Relaxed surfaces of Zr6ON2 (P42/mnm)

Miller indices refer to the conventional cell with roughly a = 5.4 Å, c = 9.9 Å. A slab's termination, or an adsorbate's site, needn't be the most stable one. Unless it was free, the lattice is the bulk crystal's, which may come from another functional.

A (103) slab with H added as an adsorbate (HN32O16Zr96), relaxed in r2SCAN with the first 72 atoms held:
145
Lattice="10.8187 0 0 0 19.0061 0 0 0 25.1253" pbc="T T F"
Zr 3.727 4.547 6.55
Zr 9.136 4.547 6.55
Zr 4.387 14.05 6.55
Zr 9.796 14.05 6.55
Zr 4.402 1.431 6.568
Zr 9.812 1.431 6.568
Zr 4.34 7.668 6.573
Zr 9.749 7.668 6.573
Zr 3.712 10.934 6.568
Zr 9.121 10.934 6.568
Zr 3.774 17.171 6.573
Zr 9.184 17.171 6.573
O 2.715 0.125 7.065
O 8.124 0.125 7.065
N 0.005 3.303 7.068
N 5.414 3.303 7.068
N 2.677 6.472 7.073
N 8.086 6.472 7.073
O 5.399 9.628 7.065
O 10.809 9.628 7.065
N 2.7 12.806 7.068
N 8.11 12.806 7.068
N 0.028 15.975 7.073
N 5.437 15.975 7.073
Zr 0.956 5.303 7.842
Zr 6.365 5.303 7.842
Zr 1.749 14.806 7.842
Zr 7.158 14.806 7.842
Zr 1.736 2.146 7.865
Zr 7.146 2.146 7.865
Zr 1.736 8.461 7.866
Zr 7.145 8.461 7.866
Zr 0.968 11.649 7.865
Zr 6.378 11.649 7.865
Zr 0.969 17.964 7.866
Zr 6.378 17.964 7.866
Zr 3.745 0.045 9.173
Zr 9.154 0.045 9.173
Zr 4.384 3.194 9.177
Zr 9.793 3.194 9.177
Zr 3.686 6.384 9.189
Zr 9.096 6.384 9.189
Zr 4.369 9.548 9.173
Zr 9.779 9.548 9.173
Zr 3.73 12.697 9.177
Zr 9.14 12.697 9.177
Zr 4.428 15.887 9.189
Zr 9.837 15.887 9.189
N 2.691 1.968 9.911
N 8.1 1.968 9.911
O 0.007 5.127 9.904
O 5.417 5.127 9.904
N 2.672 8.295 9.898
N 8.082 8.295 9.898
N 0.014 11.471 9.911
N 5.423 11.471 9.911
O 2.697 14.63 9.904
O 8.107 14.63 9.904
N 0.032 17.799 9.898
N 5.442 17.799 9.898
Zr 1.041 0.698 10.661
Zr 6.45 0.698 10.661
Zr 1.698 3.86 10.687
Zr 7.107 3.86 10.687
Zr 1.006 7.054 10.688
Zr 6.415 7.054 10.688
Zr 1.664 10.201 10.661
Zr 7.073 10.201 10.661
Zr 1.007 13.363 10.687
Zr 6.416 13.363 10.687
Zr 1.699 16.557 10.688
Zr 7.108 16.557 10.688
Zr 3.714 1.827 11.94
Zr 9.125 1.823 11.936
Zr 3.711 8.134 11.936
Zr 9.12 8.132 11.937
Zr 4.402 11.325 11.938
Zr 9.812 11.323 11.937
Zr 4.4 17.638 11.935
Zr 9.805 17.639 11.936
Zr 4.369 4.99 11.96
Zr 9.777 4.986 11.961
Zr 3.746 14.491 11.962
Zr 9.156 14.487 11.964
O 5.401 0.558 12.72
O 10.804 0.559 12.734
N 2.723 3.719 12.713
N 8.132 3.716 12.713
N 5.377 6.892 12.726
N 10.789 6.889 12.725
O 2.712 10.059 12.721
O 8.121 10.059 12.721
N 5.393 13.217 12.715
N 10.803 13.213 12.715
N 2.736 16.396 12.731
N 8.142 16.391 12.726
Zr 6.443 2.484 13.447
Zr 0.983 8.8 13.435
Zr 6.391 8.803 13.436
Zr 7.087 11.995 13.449
Zr 1.705 18.3 13.444
Zr 7.126 18.302 13.445
Zr 1.036 2.49 13.461
Zr 1.664 5.634 13.455
Zr 7.071 5.635 13.453
Zr 1.676 11.99 13.451
Zr 1.043 15.132 13.452
Zr 6.445 15.142 13.453
Zr 4.441 0.395 14.793
Zr 9.865 0.369 14.818
Zr 9.088 3.534 14.757
Zr 3.699 3.564 14.757
Zr 4.444 6.733 14.76
Zr 9.85 6.735 14.755
Zr 3.661 9.883 14.785
Zr 9.07 9.882 14.785
Zr 4.438 13.043 14.76
Zr 9.848 13.038 14.764
Zr 3.662 16.241 14.768
Zr 9.072 16.222 14.756
N 5.418 2.395 15.55
N 2.721 18.218 15.549
N 10.816 2.385 15.552
O 2.703 5.561 15.558
O 8.122 5.564 15.557
N 5.384 8.718 15.554
N 10.792 8.715 15.553
N 2.711 11.88 15.561
N 8.116 11.884 15.558
O 0.016 15.052 15.559
O 5.407 15.059 15.562
N 8.123 18.208 15.56
Zr 7.052 7.523 16.049
Zr 1.015 17.009 16.036
Zr 1.678 1.128 16.073
Zr 7.086 1.133 16.079
Zr 1.018 4.244 16.062
Zr 6.44 4.253 16.061
Zr 1.64 7.512 16.052
Zr 1.023 10.63 16.078
Zr 6.43 10.642 16.078
Zr 1.695 13.743 16.067
Zr 7.101 13.755 16.06
Zr 6.469 17.01 16.057
H 0.218 18.803 16.712
